Relaxed surfaces of Zr8ON2 (C2/m)

Miller indices refer to the conventional cell with roughly a = 10.3 Å, b = 7.7 Å, c = 4.9 Å, beta = 91.3°. A slab's termination, or an adsorbate's site, needn't be the most stable one. Unless it was free, the lattice is the bulk crystal's, which may come from another functional.

A (001) slab with CO added as an adsorbate (1 C, 4 N, 3 O and 16 Zr atoms), relaxed in RPBE with the first 12 atoms held:
24
Lattice="6.4646 0 0 -1.8118 6.2055 0 0 0 23.6619" pbc="T T F"
O 6.427 0.028 6.491
Zr 0.215 1.897 7.424
Zr -0.335 5.098 7.447
Zr 2.892 5.467 7.424
N 1.475 3.741 7.51
Zr 3.275 2.391 7.708
Zr 5.09 1.031 9.86
N 3.338 2.344 9.891
Zr 1.946 0.625 9.993
Zr 1.488 3.731 9.953
Zr 4.599 4.162 9.993
O -1.723 6.139 11.169
Zr 0.282 1.853 12.334
Zr 3.423 2.412 12.322
N 1.489 3.716 12.361
Zr -0.361 4.943 12.467
Zr 2.823 5.541 12.534
Zr 1.474 3.582 14.612
Zr 2.37 0.558 14.699
N 3.451 2.458 14.796
Zr 5.333 1.351 14.955
Zr 4.437 4.359 14.968
C 2.445 5.554 15.112
O 3.549 5.827 16.182

A (001) slab (4 N, 2 O and 16 Zr atoms), relaxed in RPBE with the first 12 atoms held:
22
Lattice="6.4646 0 0 -1.8118 6.2055 0 0 0 23.6619" pbc="T T F"
O 6.427 0.028 6.491
Zr 0.215 1.897 7.424
Zr -0.335 5.098 7.447
Zr 2.892 5.467 7.424
N 1.475 3.741 7.51
Zr 3.275 2.391 7.708
Zr 5.09 1.031 9.86
N 3.338 2.344 9.891
Zr 1.946 0.625 9.993
Zr 1.488 3.731 9.953
Zr 4.599 4.162 9.993
O -1.723 6.139 11.169
Zr 0.218 1.893 12.405
Zr 3.368 2.321 12.355
N 1.491 3.729 12.372
Zr -0.271 5.051 12.445
Zr 2.898 5.464 12.404
Zr 1.558 3.681 14.615
Zr 2.039 0.597 14.841
Zr 4.654 4.071 14.84
Zr 5.153 0.976 14.865
N 3.365 2.322 14.878

A (001) slab (8 N, 4 O and 32 Zr atoms), relaxed in r2SCAN:
44
Lattice="6.4207 0 0 -2.7838 12.3156 0 0 0 24.7572" pbc="T T F"
O -2.709 12.294 7.73
Zr 2.213 11.147 8.642
Zr -0.218 1.818 8.657
N 5.026 3.686 8.739
Zr 0.426 4.933 8.707
Zr 1.588 8.064 8.705
N 0.367 9.844 8.737
Zr -0.985 11.583 8.673
Zr 3.773 5.462 8.791
Zr 3.171 2.417 8.973
Zr -1.476 8.53 8.963
Zr 4.479 0.571 11.149
Zr 1.316 1.072 11.106
Zr 1.912 4.213 11.149
Zr -0.157 6.729 11.147
Zr 3.102 7.259 11.131
Zr 3.711 10.364 11.139
N 3.114 2.348 11.167
Zr 5.032 3.673 11.223
N -1.51 8.507 11.183
Zr 0.392 9.835 11.208
O 1.717 6.093 12.385
O 3.565 12.251 12.372
Zr 3.034 2.355 13.534
Zr -1.531 8.509 13.549
Zr -0.267 1.816 13.609
N 4.952 3.68 13.59
Zr 3.587 5.458 13.608
Zr 1.571 7.98 13.619
N 0.371 9.837 13.575
Zr 2.18 11.085 13.626
Zr -0.981 11.615 13.611
Zr 0.329 4.957 13.651
Zr 4.895 3.611 15.784
Zr 0.337 9.814 15.794
Zr 4.293 0.566 15.966
Zr 1.22 1.095 16.05
N 3.04 2.343 16.018
N -1.505 8.5 16.02
Zr 1.863 4.21 16.1
Zr -0.153 6.761 16.084
Zr 3.069 7.197 16.115
Zr 3.694 10.28 16.052
O 1.57 6.05 17.027

A (001) slab with H added as an adsorbate (1 H, 8 N, 4 O and 32 Zr atoms), relaxed in r2SCAN with the first 33 atoms held:
45
Lattice="6.4207 0 0 -2.7838 12.3156 0 0 0 24.7572" pbc="T T F"
O -2.709 12.294 6.48
Zr -0.218 1.818 7.407
Zr 2.213 11.147 7.392
Zr -0.985 11.583 7.423
N 5.026 3.686 7.489
Zr 0.426 4.933 7.457
Zr 3.773 5.462 7.541
Zr 1.588 8.064 7.455
N 0.367 9.844 7.487
Zr 3.171 2.417 7.723
Zr -1.476 8.53 7.713
Zr 4.479 0.571 9.899
Zr 1.316 1.072 9.856
N 3.114 2.348 9.917
Zr 1.912 4.213 9.899
Zr -0.157 6.729 9.897
Zr 3.102 7.259 9.881
N -1.51 8.507 9.933
Zr 3.711 10.364 9.889
Zr 5.032 3.673 9.973
Zr 0.392 9.835 9.958
O 1.717 6.093 11.135
O 3.565 12.251 11.122
Zr 3.034 2.355 12.284
N 4.952 3.68 12.34
Zr -1.531 8.509 12.299
N 0.371 9.837 12.325
Zr -0.267 1.816 12.359
Zr 0.329 4.957 12.401
Zr 3.587 5.458 12.358
Zr 1.571 7.98 12.369
Zr 2.18 11.085 12.376
Zr -0.981 11.615 12.361
Zr 4.888 3.618 14.528
Zr 0.314 9.812 14.532
N 3.036 2.309 14.74
Zr 4.344 0.575 14.761
Zr 1.208 1.058 14.816
Zr 1.854 4.189 14.849
Zr -0.154 6.754 14.835
N -1.523 8.495 14.759
Zr 3.699 10.309 14.815
Zr 3.07 7.189 14.865
O 1.568 6.035 15.773
H 3.327 12.187 15.789

A (001) slab with H added as an adsorbate (1 H, 8 N, 4 O and 32 Zr atoms), relaxed in r2SCAN with the first 33 atoms held:
45
Lattice="6.4207 0 0 -2.7838 12.3156 0 0 0 24.7572" pbc="T T F"
O -2.709 12.294 6.48
Zr -0.218 1.818 7.407
Zr 2.213 11.147 7.392
Zr -0.985 11.583 7.423
N 5.026 3.686 7.489
Zr 0.426 4.933 7.457
Zr 3.773 5.462 7.541
Zr 1.588 8.064 7.455
N 0.367 9.844 7.487
Zr 3.171 2.417 7.723
Zr -1.476 8.53 7.713
Zr 4.479 0.571 9.899
Zr 1.316 1.072 9.856
N 3.114 2.348 9.917
Zr 1.912 4.213 9.899
Zr -0.157 6.729 9.897
Zr 3.102 7.259 9.881
N -1.51 8.507 9.933
Zr 3.711 10.364 9.889
Zr 5.032 3.673 9.973
Zr 0.392 9.835 9.958
O 1.717 6.093 11.135
O 3.565 12.251 11.122
Zr 3.034 2.355 12.284
N 4.952 3.68 12.34
Zr -1.531 8.509 12.299
N 0.371 9.837 12.325
Zr -0.267 1.816 12.359
Zr 0.329 4.957 12.401
Zr 3.587 5.458 12.358
Zr 1.571 7.98 12.369
Zr 2.18 11.085 12.376
Zr -0.981 11.615 12.361
Zr 4.892 3.599 14.541
Zr 0.356 9.84 14.57
Zr 4.268 0.504 14.749
Zr 1.222 1.117 14.797
N 3.049 2.322 14.751
Zr 1.868 4.214 14.847
Zr -0.153 6.777 14.836
N -1.51 8.526 14.761
Zr 3.626 10.26 14.816
Zr 3.075 7.18 14.857
H 1.801 10.947 15.74
O 1.566 6.051 15.775

A (001) slab with N added as an adsorbate (9 N, 4 O and 32 Zr atoms), relaxed in r2SCAN with the first 33 atoms held:
45
Lattice="6.4207 0 0 -2.7838 12.3156 0 0 0 24.7572" pbc="T T F"
O -2.709 12.294 6.48
Zr -0.218 1.818 7.407
Zr 2.213 11.147 7.392
Zr -0.985 11.583 7.423
N 5.026 3.686 7.489
Zr 0.426 4.933 7.457
Zr 3.773 5.462 7.541
Zr 1.588 8.064 7.455
N 0.367 9.844 7.487
Zr 3.171 2.417 7.723
Zr -1.476 8.53 7.713
Zr 4.479 0.571 9.899
Zr 1.316 1.072 9.856
N 3.114 2.348 9.917
Zr 1.912 4.213 9.899
Zr -0.157 6.729 9.897
Zr 3.102 7.259 9.881
N -1.51 8.507 9.933
Zr 3.711 10.364 9.889
Zr 5.032 3.673 9.973
Zr 0.392 9.835 9.958
O 1.717 6.093 11.135
O 3.565 12.251 11.122
Zr 3.034 2.355 12.284
N 4.952 3.68 12.34
Zr -1.531 8.509 12.299
N 0.371 9.837 12.325
Zr -0.267 1.816 12.359
Zr 0.329 4.957 12.401
Zr 3.587 5.458 12.358
Zr 1.571 7.98 12.369
Zr 2.18 11.085 12.376
Zr -0.981 11.615 12.361
Zr 4.875 3.569 14.548
Zr 0.371 9.775 14.548
Zr 4.045 0.494 14.671
N 2.968 2.361 14.789
Zr 1.881 4.288 14.835
Zr -0.199 6.751 14.841
N -1.51 8.55 14.759
Zr 3.839 10.413 14.813
N -0.717 11.636 14.843
Zr 1.1 1.231 14.851
Zr 3.013 7.306 14.88
O 1.555 6.104 15.779

A (001) slab with Zr8O2 beyond the crystal's formula (4 N, 4 O and 24 Zr atoms), relaxed in r2SCAN:
32
Lattice="6.4207 0 0 -1.8185 6.1578 0 0 0 29.6359" pbc="T T F"
O 6.315 0.079 7.759
Zr -0.423 5.115 8.621
Zr 0.163 1.91 8.695
Zr 2.817 5.461 8.695
Zr 3.28 2.347 8.958
Zr 1.909 0.604 11.129
Zr 5.067 1.012 11.113
Zr 4.564 4.156 11.129
N 3.313 2.323 11.193
Zr 1.447 3.717 11.245
O -1.72 6.084 12.369
Zr 0.238 1.873 13.578
Zr 3.312 2.323 13.564
Zr 2.873 5.399 13.578
N 1.475 3.696 13.664
Zr -0.265 4.997 13.653
Zr 5.127 0.967 15.982
N 3.387 2.267 15.972
Zr 1.989 0.565 16.058
Zr 1.55 3.64 16.072
Zr 4.624 4.091 16.058
O -1.658 6.038 17.267
Zr 3.415 2.246 18.391
N 1.549 3.641 18.442
Zr 0.298 1.808 18.507
Zr -0.205 4.952 18.523
Zr 2.953 5.36 18.507
Zr 1.582 3.616 20.678
Zr 2.045 0.503 20.941
Zr 4.699 4.054 20.941
Zr 5.285 0.849 21.015
O -1.453 5.884 21.877

A (001) slab with Zr8O3 beyond the crystal's formula (10 N, 8 O and 48 Zr atoms), relaxed in r2SCAN:
66
Lattice="6.4207 0 0 -2.7838 12.3156 0 0 0 29.6359" pbc="T T F"
O 0.026 0.093 7.729
O 1.846 6.253 7.764
Zr 2.111 11.403 8.629
Zr -1.1 11.598 8.638
Zr -0.159 1.962 8.682
Zr 0.309 5.125 8.657
Zr 3.535 5.438 8.68
Zr 1.651 8.089 8.695
N 4.957 3.736 8.76
Zr 3.196 2.352 8.982
Zr -1.457 8.455 8.967
Zr 1.4 0.936 11.097
Zr 3.2 7.124 11.129
Zr 3.633 10.287 11.107
Zr 4.552 0.613 11.166
N 3.125 2.311 11.175
Zr 4.959 3.759 11.201
Zr 1.813 4.121 11.164
Zr -0.057 6.786 11.15
N -1.495 8.475 11.199
Zr 0.332 9.911 11.246
O 1.715 6.079 12.376
O 3.547 12.24 12.367
Zr -0.207 1.914 13.551
Zr 3.125 2.303 13.566
Zr 3.51 5.38 13.587
Zr 1.598 8.061 13.569
Zr -1.488 8.469 13.562
Zr -1.091 11.546 13.59
N 4.932 3.709 13.653
Zr 0.223 5.039 13.656
N 0.332 9.87 13.665
Zr 2.059 11.189 13.652
Zr 4.47 0.584 16.049
Zr 1.336 0.925 15.979
N 3.048 2.255 15.983
Zr -0.134 6.733 16.046
Zr 3.137 7.091 15.983
N -1.557 8.41 15.971
Zr 4.854 3.661 16.069
Zr 1.766 4.05 16.085
Zr 0.262 9.81 16.074
Zr 3.598 10.218 16.067
O 1.649 6.039 17.269
O 3.481 12.201 17.26
Zr 3.021 2.204 18.435
Zr -1.557 8.368 18.389
N 0.27 9.804 18.437
Zr -0.254 1.842 18.472
N 4.854 3.652 18.461
Zr 0.159 5.028 18.538
Zr 3.427 5.351 18.47
Zr 1.562 7.993 18.529
Zr 1.996 11.156 18.507
Zr -1.168 11.493 18.486
Zr 4.783 3.611 20.654
Zr 0.232 9.825 20.669
N 3.023 2.228 20.876
Zr 3.544 10.19 20.941
Zr 4.445 0.526 20.956
Zr 1.25 0.838 20.979
Zr 1.718 4.002 20.954
Zr -0.125 6.681 20.998
Zr 3.085 6.876 21.007
O 1.533 5.87 21.907
O 3.35 12.026 21.872

A (001) slab with O beyond the crystal's formula (6 N, 4 O and 24 Zr atoms), relaxed in r2SCAN:
34
Lattice="6.4207 0 0 -1.8185 6.1578 0 0 0 29.6359" pbc="T T F"
O 6.386 0.026 7.74
Zr 0.209 1.883 8.663
Zr -0.344 5.056 8.658
Zr 2.856 5.425 8.663
N 1.462 3.706 8.758
Zr 3.264 2.36 8.99
Zr 5.077 1.004 11.114
Zr 1.913 0.588 11.165
N 3.313 2.323 11.18
Zr 1.443 3.72 11.193
Zr 4.58 4.157 11.165
O -1.719 6.083 12.375
Zr 0.239 1.878 13.568
Zr 3.314 2.322 13.568
Zr 2.869 5.397 13.568
N 1.478 3.694 13.652
Zr -0.259 4.992 13.656
Zr 5.121 0.972 15.98
N 3.385 2.269 15.984
Zr 1.993 0.567 16.067
Zr 1.548 3.642 16.068
Zr 4.623 4.086 16.067
O -1.658 6.038 17.261
Zr 3.419 2.244 18.442
Zr 0.282 1.807 18.471
N 1.549 3.641 18.456
Zr -0.215 4.959 18.522
Zr 2.949 5.375 18.471
Zr 1.598 3.604 20.646
N 3.4 2.258 20.878
Zr 2.006 0.539 20.973
Zr 5.206 0.908 20.978
Zr 4.654 4.081 20.973
O -1.524 5.938 21.895
